Relaxed structures: Fm-3m Rb2TeCl6(110) on Fd-3m Ge(110)

1 cell of Rb2TeCl6(110) on 3 of Ge(110), with [1-10] along [1-1-2]; the film is strained by −3.4% and −3.4% in the plane and +3.3% along its normal. The learned potential PET-MAD placed the film on the substrate, for up to three pairs of terminations. DFT then relaxed up to 6 Å on each side of the interface, with the rest of the substrate held and the rest of the film rigid, and the same atoms of each slab alone.

The interface (36 Cl, 66 Ge, 6 H, 12 Rb and 6 Te atoms), relaxed in r2SCAN+rVV10:
126
Lattice="4.0008 5.658 0 -8.0016 5.658 0 0 0 60.48" pbc="T T F"
H 0.011 1.942 7.608
H -6 5.136 7.604
H -1.999 5.136 7.604
H 2.002 5.136 7.604
H -3.99 7.6 7.608
H 0.011 7.6 7.608
Ge -3.997 2.852 8.85
Ge 0.004 2.852 8.85
Ge -1.997 4.229 8.85
Ge 2.004 4.229 8.85
Ge -3.997 8.509 8.85
Ge -1.997 9.887 8.85
Ge 0.004 1.418 10.821
Ge -5.998 5.659 10.822
Ge -1.997 5.659 10.822
Ge 2.004 5.659 10.822
Ge -3.997 7.076 10.821
Ge 0.004 7.076 10.821
Ge -3.999 2.829 12.824
Ge 0.002 2.829 12.824
Ge -5.999 4.246 12.824
Ge -1.998 4.246 12.824
Ge 2.003 4.246 12.824
Ge -3.999 8.487 12.824
Ge 0 1.415 14.825
Ge -6.001 5.658 14.825
Ge -2 5.658 14.825
Ge 2 5.658 14.825
Ge -4.001 7.072 14.825
Ge 0 7.072 14.825
Ge -4.001 2.829 16.825
Ge 0 2.829 16.825
Ge -6.001 4.244 16.825
Ge -2 4.244 16.825
Ge 2 4.244 16.825
Ge -4.001 8.487 16.825
Ge 0 1.415 18.825
Ge -6.001 5.658 18.825
Ge -2 5.658 18.825
Ge 2 5.658 18.825
Ge -4.001 7.072 18.825
Ge 0 7.072 18.825
Ge -4.001 2.829 20.826
Ge 0 2.829 20.826
Ge -6.001 4.244 20.826
Ge -2 4.244 20.826
Ge 2 4.244 20.826
Ge -4.001 8.487 20.826
Ge 0 1.415 22.826
Ge -6.001 5.658 22.826
Ge -2 5.658 22.826
Ge 2 5.658 22.826
Ge -4.001 7.072 22.826
Ge 0 7.072 22.826
Ge -3.996 2.838 24.806
Ge -0.003 2.82 24.822
Ge -1.992 4.247 24.817
Ge 2.002 4.234 24.818
Ge -4.027 8.464 24.837
Ge -2.023 9.897 24.873
Ge 0.018 6.985 26.729
Ge -0.022 1.431 26.835
Ge -2.027 5.644 26.81
Ge 2.047 5.631 26.817
Ge -4 7.068 26.842
Ge -6.032 5.668 26.92
Ge -3.853 3.033 28.453
Ge -0.162 3.087 28.643
Ge 2.103 3.998 28.662
Ge -2.132 9.58 28.745
Ge -2.057 4.638 29.043
Ge -4.064 8.031 29.11
Cl 0.154 7.616 30.526
Cl -0.046 2.088 30.63
Cl 2.039 4.989 30.681
Te -5.065 4.316 31.377
Rb -0.936 5.084 32.468
Cl -6.797 5.568 32.476
Rb -4.906 8.277 32.728
Cl -1.678 8.265 33.074
Cl -3.676 5.438 34.205
Cl 2.165 5.772 34.159
Cl 0.217 2.73 34.408
Rb -6.449 5.654 36.003
Cl -4.542 8.584 36.042
Rb -2.761 2.974 36.118
Te 1.323 4.352 36.106
Cl -0.734 5.779 36.121
Cl 0.344 2.897 37.92
Cl 2.354 5.783 37.915
Cl -3.646 5.778 37.968
Cl -1.653 8.552 37.966
Cl -2.588 2.873 39.796
Te -4.652 4.338 39.795
Rb -0.629 5.739 39.797
Cl -6.709 5.812 39.79
Rb -4.671 8.605 39.796
Cl -3.647 5.783 41.62
Cl -1.657 8.555 41.625
Cl 0.347 2.894 41.672
Cl 2.355 5.778 41.673
Rb -2.671 2.947 43.502
Te 1.349 4.338 43.501
Rb -6.63 5.739 43.503
Cl -0.708 5.812 43.495
Cl -4.588 8.531 43.501
Cl 0.344 2.897 45.33
Cl 2.354 5.783 45.326
Cl -3.646 5.778 45.379
Cl -1.653 8.552 45.377
Cl -2.576 2.886 47.188
Te -4.651 4.338 47.198
Rb -0.588 5.715 47.237
Cl -6.722 5.792 47.184
Rb -4.71 8.623 47.236
Cl 0.359 2.923 49.11
Cl 2.35 5.743 49.111
Cl -3.641 5.771 49.056
Cl -1.658 8.565 49.062
Rb -2.559 2.86 50.69
Rb -6.739 5.818 50.708
Cl -0.73 5.81 51.004
Cl -4.56 8.525 51.015
Te 1.353 4.336 51.068
Cl 2.402 5.832 52.749
Cl 0.293 2.847 52.752

The strained slab of Fm-3m Rb2TeCl6(110) alone (36 Cl, 12 Rb and 6 Te atoms), relaxed in r2SCAN+rVV10:
54
Lattice="4.0008 5.658 0 -8.0016 5.658 0 0 0 35.84" pbc="T T F"
Cl -3.655 5.693 6.832
Cl -1.766 8.36 6.835
Te -4.708 4.197 8.506
Cl -2.625 2.727 8.561
Cl -6.79 5.667 8.569
Rb -0.793 5.672 8.871
Rb -4.621 8.381 8.88
Cl 0.276 2.753 10.528
Cl -3.705 5.616 10.462
Cl 2.307 5.641 10.529
Cl -1.707 8.434 10.463
Rb -2.78 2.833 12.315
Rb -6.636 5.563 12.316
Te 1.291 4.197 12.376
Cl -0.778 5.65 12.382
Cl -4.638 8.403 12.384
Cl 0.286 2.756 14.193
Cl -3.704 5.637 14.241
Cl 2.296 5.642 14.188
Cl -1.711 8.411 14.239
Cl -2.646 2.732 16.069
Te -4.71 4.197 16.068
Rb -0.687 5.598 16.07
Cl -6.767 5.671 16.063
Rb -4.729 8.464 16.069
Cl 0.289 2.753 17.945
Cl -3.705 5.642 17.893
Cl 2.297 5.637 17.946
Cl -1.715 8.414 17.898
Rb -2.729 2.806 19.774
Te 1.291 4.197 19.773
Rb -6.688 5.598 19.776
Cl -0.766 5.671 19.768
Cl -4.646 8.39 19.774
Cl 0.286 2.756 21.603
Cl 2.296 5.642 21.599
Cl -1.711 8.411 21.65
Cl -3.704 5.637 21.652
Cl -2.634 2.745 23.461
Te -4.709 4.197 23.471
Rb -0.647 5.574 23.51
Cl -6.781 5.651 23.457
Rb -4.768 8.482 23.509
Cl -3.7 5.63 25.329
Cl -1.716 8.424 25.335
Cl 0.301 2.782 25.383
Cl 2.292 5.602 25.384
Rb -2.617 2.719 26.963
Rb -6.797 5.676 26.981
Te 1.295 4.195 27.341
Cl -0.788 5.669 27.277
Cl -4.618 8.384 27.288
Cl 0.235 2.706 29.025
Cl 2.344 5.691 29.022
